Relaxed structures from a DFT study of CH3OH adsorbed on Rh(211)

They can include metastable forms and reference structures, such as a clean host or a free molecule. Learned potentials proposed many of the starting structures, and made any amorphous part.

A slab (CH4ORh72), relaxed in rev-vdW-DF2 with the first 36 atoms held:
78
Lattice="10.4379 0 0 -2.0876 10.227 0 0 0 25" pbc="T T F"
Rh 9.394 0.852 6
Rh 7.307 2.557 6
Rh 5.219 4.261 6
Rh 3.131 5.966 6
Rh 1.044 7.67 6
Rh -1.044 9.375 6
Rh 3.479 0 6.778
Rh 1.392 1.704 6.778
Rh -0.696 3.409 6.778
Rh 7.654 5.114 6.778
Rh 5.567 6.818 6.778
Rh 3.479 8.523 6.778
Rh 5.915 0.852 7.556
Rh 3.827 2.557 7.556
Rh 1.74 4.261 7.556
Rh -0.348 5.966 7.556
Rh 8.002 7.67 7.556
Rh 5.915 9.375 7.556
Rh 0 0 8.334
Rh 8.35 1.704 8.334
Rh 6.263 3.409 8.334
Rh 4.175 5.114 8.334
Rh 2.088 6.818 8.334
Rh 0 8.523 8.334
Rh 2.436 0.852 9.112
Rh 0.348 2.557 9.112
Rh 8.698 4.261 9.112
Rh 6.611 5.966 9.112
Rh 4.523 7.67 9.112
Rh 2.436 9.375 9.112
Rh 6.959 0 9.89
Rh 4.871 1.704 9.89
Rh 2.783 3.409 9.89
Rh 0.696 5.114 9.89
Rh -1.392 6.818 9.89
Rh 6.959 8.523 9.89
Rh 9.385 0.837 10.656
Rh 7.298 2.537 10.65
Rh 5.203 4.249 10.651
Rh 3.119 5.954 10.656
Rh 1.032 7.657 10.658
Rh -1.054 9.361 10.658
Rh 1.375 1.681 11.397
Rh 9.723 3.385 11.396
Rh 7.632 5.087 11.398
Rh 5.547 6.795 11.396
Rh 3.46 8.501 11.398
Rh 1.372 10.203 11.395
Rh 5.905 0.856 12.189
Rh 3.828 2.555 12.181
Rh 1.739 4.257 12.176
Rh -0.351 5.966 12.175
Rh 8.003 7.669 12.176
Rh 5.912 9.373 12.175
Rh 8.351 1.703 13.043
Rh 6.263 3.408 13.001
Rh 4.174 5.114 13.047
Rh 2.086 6.816 13.04
Rh 0 8.523 13.048
Rh -2.087 10.225 13.04
Rh 2.44 0.848 13.697
Rh 0.333 2.543 13.693
Rh 8.689 4.254 13.696
Rh 6.605 5.954 13.7
Rh 4.513 7.653 13.694
Rh 2.43 9.378 13.696
Rh 2.726 3.372 14.407
Rh 0.656 5.069 14.411
Rh 9.009 6.772 14.416
Rh 6.921 8.476 14.412
Rh 4.845 10.166 14.41
Rh 4.868 1.683 14.466
H 5.755 3.771 15.664
H 7.607 2.442 16.229
O 5.56 2.943 16.167
C 6.747 2.562 16.908
H 6.517 1.609 17.397
H 6.96 3.331 17.665

A slab (CH4ORh72), relaxed in rev-vdW-DF2 with the first 36 atoms held:
78
Lattice="10.4379 0 0 -2.0876 10.227 0 0 0 25" pbc="T T F"
Rh 9.394 0.852 6
Rh 7.307 2.557 6
Rh 5.219 4.261 6
Rh 3.131 5.966 6
Rh 1.044 7.67 6
Rh -1.044 9.375 6
Rh 3.479 0 6.778
Rh 1.392 1.704 6.778
Rh -0.696 3.409 6.778
Rh 7.654 5.114 6.778
Rh 5.567 6.818 6.778
Rh 3.479 8.523 6.778
Rh 5.915 0.852 7.556
Rh 3.827 2.557 7.556
Rh 1.74 4.261 7.556
Rh -0.348 5.966 7.556
Rh 8.002 7.67 7.556
Rh 5.915 9.375 7.556
Rh 0 0 8.334
Rh 8.35 1.704 8.334
Rh 6.263 3.409 8.334
Rh 4.175 5.114 8.334
Rh 2.088 6.818 8.334
Rh 0 8.523 8.334
Rh 2.436 0.852 9.112
Rh 0.348 2.557 9.112
Rh 8.698 4.261 9.112
Rh 6.611 5.966 9.112
Rh 4.523 7.67 9.112
Rh 2.436 9.375 9.112
Rh 6.959 0 9.89
Rh 4.871 1.704 9.89
Rh 2.783 3.409 9.89
Rh 0.696 5.114 9.89
Rh -1.392 6.818 9.89
Rh 6.959 8.523 9.89
Rh 9.381 0.84 10.656
Rh 7.295 2.544 10.658
Rh 5.208 4.247 10.658
Rh 3.123 5.951 10.656
Rh 1.035 7.652 10.651
Rh -1.061 9.362 10.65
Rh 1.372 1.681 11.396
Rh 9.722 3.387 11.397
Rh 7.635 5.09 11.395
Rh 5.55 6.794 11.398
Rh 3.461 8.498 11.396
Rh 1.37 10.199 11.398
Rh 5.913 0.853 12.176
Rh 3.828 2.554 12.175
Rh 1.735 4.26 12.176
Rh -0.35 5.966 12.181
Rh 8.008 7.662 12.189
Rh 5.914 9.372 12.175
Rh 10.436 0 13.043
Rh 8.348 1.704 13.04
Rh 6.263 3.409 13.048
Rh 4.174 5.111 13.04
Rh 2.088 6.817 13.047
Rh -0.001 8.523 13.001
Rh 2.431 0.842 13.696
Rh 0.337 2.539 13.693
Rh 8.693 4.265 13.697
Rh 6.615 5.961 13.696
Rh 4.508 7.657 13.694
Rh 2.425 9.367 13.7
Rh 4.833 1.659 14.416
Rh 2.748 3.361 14.411
Rh 0.671 5.05 14.407
Rh 6.904 8.485 14.41
Rh 4.833 10.181 14.412
Rh 9.026 6.811 14.466
H 0.462 8.088 15.665
O -0.312 7.733 16.168
H -1.199 9.645 16.235
C -0.917 8.822 16.911
H 8.628 8.41 17.395
H -0.206 9.175 17.672

A slab (CH4ORh72), relaxed in rev-vdW-DF2 with the first 36 atoms held:
78
Lattice="10.4379 0 0 -2.0876 10.227 0 0 0 25" pbc="T T F"
Rh 9.394 0.852 6
Rh 7.307 2.557 6
Rh 5.219 4.261 6
Rh 3.131 5.966 6
Rh 1.044 7.67 6
Rh -1.044 9.375 6
Rh 3.479 0 6.778
Rh 1.392 1.704 6.778
Rh -0.696 3.409 6.778
Rh 7.654 5.114 6.778
Rh 5.567 6.818 6.778
Rh 3.479 8.523 6.778
Rh 5.915 0.852 7.556
Rh 3.827 2.557 7.556
Rh 1.74 4.261 7.556
Rh -0.348 5.966 7.556
Rh 8.002 7.67 7.556
Rh 5.915 9.375 7.556
Rh 0 0 8.334
Rh 8.35 1.704 8.334
Rh 6.263 3.409 8.334
Rh 4.175 5.114 8.334
Rh 2.088 6.818 8.334
Rh 0 8.523 8.334
Rh 2.436 0.852 9.112
Rh 0.348 2.557 9.112
Rh 8.698 4.261 9.112
Rh 6.611 5.966 9.112
Rh 4.523 7.67 9.112
Rh 2.436 9.375 9.112
Rh 6.959 0 9.89
Rh 4.871 1.704 9.89
Rh 2.783 3.409 9.89
Rh 0.696 5.114 9.89
Rh -1.392 6.818 9.89
Rh 6.959 8.523 9.89
Rh 9.383 0.839 10.656
Rh 7.296 2.545 10.658
Rh 5.208 4.248 10.658
Rh 3.12 5.952 10.656
Rh 1.032 7.654 10.66
Rh -1.058 9.36 10.66
Rh 1.373 1.681 11.393
Rh 9.722 3.387 11.393
Rh 7.635 5.09 11.396
Rh 5.549 6.794 11.394
Rh 3.46 8.499 11.394
Rh 1.372 10.203 11.395
Rh 5.912 0.852 12.175
Rh 3.826 2.555 12.176
Rh 1.734 4.261 12.174
Rh -0.361 5.972 12.195
Rh 8.007 7.66 12.194
Rh 5.914 9.371 12.171
Rh 8.349 1.703 13.043
Rh 6.26 3.407 13.046
Rh 4.174 5.112 13.043
Rh 2.085 6.819 13.04
Rh 0 8.522 13.037
Rh -2.087 10.224 13.04
Rh 2.428 0.843 13.693
Rh 0.34 2.54 13.692
Rh 8.693 4.244 13.688
Rh 6.594 5.958 13.695
Rh 4.508 7.66 13.693
Rh 2.428 9.367 13.693
Rh 4.833 1.658 14.415
Rh 2.747 3.363 14.411
Rh 0.677 5.052 14.406
Rh 6.902 8.491 14.406
Rh 4.835 10.183 14.41
Rh 9.02 6.775 14.455
O 8.72 6.592 16.654
H 7.752 6.714 16.716
H 8.559 4.497 16.861
H -0.276 5.235 17.181
C 9.079 5.354 17.317
H 8.843 5.434 18.388

A slab (CH4ORh72), relaxed in rev-vdW-DF2 with the first 36 atoms held:
78
Lattice="10.4379 0 0 -2.0876 10.227 0 0 0 25" pbc="T T F"
Rh 9.394 0.852 6
Rh 7.307 2.557 6
Rh 5.219 4.261 6
Rh 3.131 5.966 6
Rh 1.044 7.67 6
Rh -1.044 9.375 6
Rh 3.479 0 6.778
Rh 1.392 1.704 6.778
Rh -0.696 3.409 6.778
Rh 7.654 5.114 6.778
Rh 5.567 6.818 6.778
Rh 3.479 8.523 6.778
Rh 5.915 0.852 7.556
Rh 3.827 2.557 7.556
Rh 1.74 4.261 7.556
Rh -0.348 5.966 7.556
Rh 8.002 7.67 7.556
Rh 5.915 9.375 7.556
Rh 0 0 8.334
Rh 8.35 1.704 8.334
Rh 6.263 3.409 8.334
Rh 4.175 5.114 8.334
Rh 2.088 6.818 8.334
Rh 0 8.523 8.334
Rh 2.436 0.852 9.112
Rh 0.348 2.557 9.112
Rh 8.698 4.261 9.112
Rh 6.611 5.966 9.112
Rh 4.523 7.67 9.112
Rh 2.436 9.375 9.112
Rh 6.959 0 9.89
Rh 4.871 1.704 9.89
Rh 2.783 3.409 9.89
Rh 0.696 5.114 9.89
Rh -1.392 6.818 9.89
Rh 6.959 8.523 9.89
Rh 9.381 0.84 10.656
Rh 7.295 2.544 10.658
Rh 5.208 4.247 10.659
Rh 3.123 5.951 10.656
Rh 1.035 7.652 10.651
Rh -1.061 9.363 10.65
Rh 1.372 1.681 11.396
Rh 9.722 3.387 11.397
Rh 7.635 5.09 11.396
Rh 5.55 6.794 11.398
Rh 3.461 8.498 11.396
Rh 1.37 10.199 11.398
Rh 5.913 0.853 12.176
Rh 3.828 2.554 12.175
Rh 1.736 4.26 12.176
Rh -0.35 5.966 12.181
Rh 8.008 7.662 12.189
Rh 5.914 9.372 12.175
Rh 10.436 0.001 13.043
Rh 8.348 1.705 13.04
Rh 6.263 3.409 13.048
Rh 4.174 5.111 13.04
Rh 2.088 6.817 13.047
Rh -0.001 8.523 13
Rh 2.431 0.842 13.696
Rh 0.338 2.539 13.693
Rh 8.693 4.265 13.697
Rh 6.616 5.961 13.696
Rh 4.509 7.657 13.694
Rh 2.425 9.367 13.7
Rh 4.833 1.659 14.416
Rh 2.748 3.361 14.411
Rh 0.671 5.05 14.407
Rh 6.904 8.485 14.41
Rh 4.833 10.181 14.412
Rh 9.026 6.811 14.466
H 0.458 8.101 15.659
O -0.313 7.742 16.163
H -1.217 9.646 16.236
C -0.92 8.827 16.911
H 8.635 8.408 17.405
H -0.204 9.19 17.662

A slab (CH4ORh72), relaxed in rev-vdW-DF2 with the first 36 atoms held:
78
Lattice="10.4379 0 0 -2.0876 10.227 0 0 0 25" pbc="T T F"
Rh 9.394 0.852 6
Rh 7.307 2.557 6
Rh 5.219 4.261 6
Rh 3.131 5.966 6
Rh 1.044 7.67 6
Rh -1.044 9.375 6
Rh 3.479 0 6.778
Rh 1.392 1.704 6.778
Rh -0.696 3.409 6.778
Rh 7.654 5.114 6.778
Rh 5.567 6.818 6.778
Rh 3.479 8.523 6.778
Rh 5.915 0.852 7.556
Rh 3.827 2.557 7.556
Rh 1.74 4.261 7.556
Rh -0.348 5.966 7.556
Rh 8.002 7.67 7.556
Rh 5.915 9.375 7.556
Rh 0 0 8.334
Rh 8.35 1.704 8.334
Rh 6.263 3.409 8.334
Rh 4.175 5.114 8.334
Rh 2.088 6.818 8.334
Rh 0 8.523 8.334
Rh 2.436 0.852 9.112
Rh 0.348 2.557 9.112
Rh 8.698 4.261 9.112
Rh 6.611 5.966 9.112
Rh 4.523 7.67 9.112
Rh 2.436 9.375 9.112
Rh 6.959 0 9.89
Rh 4.871 1.704 9.89
Rh 2.783 3.409 9.89
Rh 0.696 5.114 9.89
Rh -1.392 6.818 9.89
Rh 6.959 8.523 9.89
Rh 9.383 0.839 10.658
Rh 7.296 2.543 10.658
Rh 5.21 4.246 10.656
Rh 3.123 5.946 10.65
Rh 1.028 7.658 10.651
Rh -1.056 9.363 10.656
Rh 1.372 1.683 11.398
Rh 9.722 3.385 11.395
Rh 7.637 5.09 11.397
Rh 5.548 6.794 11.395
Rh 3.456 8.496 11.398
Rh 1.372 10.204 11.396
Rh 5.915 0.851 12.176
Rh 3.824 2.555 12.175
Rh 1.73 4.266 12.189
Rh -0.347 5.964 12.181
Rh 8.002 7.666 12.176
Rh 5.912 9.375 12.175
Rh 8.351 1.705 13.048
Rh 6.263 3.406 13.04
Rh 4.176 5.112 13.043
Rh 2.088 6.817 13
Rh -0.001 8.523 13.048
Rh 8.348 10.225 13.04
Rh 2.425 0.835 13.694
Rh 0.342 2.561 13.696
Rh 8.703 4.256 13.697
Rh 6.595 5.952 13.693
Rh 4.514 7.664 13.695
Rh 2.43 9.363 13.7
Rh 4.834 1.658 14.412
Rh 2.757 3.348 14.41
Rh 8.988 6.781 14.407
Rh 6.918 8.478 14.411
Rh 4.834 10.181 14.416
Rh 0.693 5.092 14.466
H 1.545 7.196 15.661
H 3.425 5.914 16.226
O 1.366 6.365 16.165
C 2.563 6.01 16.905
H 2.356 5.049 17.389
H 2.756 6.781 17.665
